Relaxed point defects in ZrReP (Pnma)

Each is one defect in a periodic cell, named by the atoms that it adds and removes. Nearby atoms may have rearranged, and its site needn't be the most stable one. Unless it was free, the lattice is the bulk crystal's, which may come from another functional.

One interstitial He atom (HeP16Re16Zr16), relaxed in r2SCAN with the lattice free:
49
Lattice="6.3556 0 7.4877 6.3457 0 -7.4793 -6.3506 7.9984 -0.0042" pbc="T T T"
P 4.543 3.03 -6.476
Zr 6.471 1.016 -6.162
Zr 3.295 5.003 -5.059
P 1.346 6.999 -4.748
Re -0.991 6.999 -4.162
Re 5.37 2.997 -4.145
Re 7.323 0.992 -3.314
Re 0.973 5.006 -3.318
P 4.973 1.009 -2.764
P -1.377 4.99 -2.769
P 4.965 4.981 -2.788
Zr 2.868 6.999 -2.479
Zr 3.031 3.006 -2.407
Zr -3.27 6.999 -2.422
He 4.479 6.999 -1.439
Zr -0.148 3 -1.309
Zr 6.203 2.999 -1.305
Zr -0.169 6.999 -1.301
P 1.826 1.027 -0.964
P 8.131 1.014 -0.942
P 1.781 4.985 -0.946
Re 4.167 0.984 -0.412
Re 10.47 1.115 -0.378
Re 4.119 4.884 -0.382
Re -2.184 5.015 -0.416
Re -4.147 6.999 0.421
Re 2.216 6.999 0.415
Re 2.178 2.988 0.454
Re 8.528 3.01 0.458
P 4.548 2.969 1.007
P -1.79 6.999 0.992
P 4.551 6.999 0.986
Zr 6.495 0.985 1.346
Zr 0.144 5.014 1.342
Zr 6.476 4.983 1.322
Zr 3.3 0.995 2.424
Zr 9.66 1.002 2.447
Zr 3.309 4.997 2.443
P 1.373 2.997 2.787
P 7.724 3.002 2.791
P 1.387 6.999 2.798
Re 5.375 3.002 3.338
Re -0.977 6.999 3.343
Re 7.338 1.004 4.19
Re 0.988 4.995 4.186
P 4.97 1.018 4.696
Zr 3.036 2.993 5.076
Zr 0.072 6.999 6.145
P 1.831 4.972 6.52
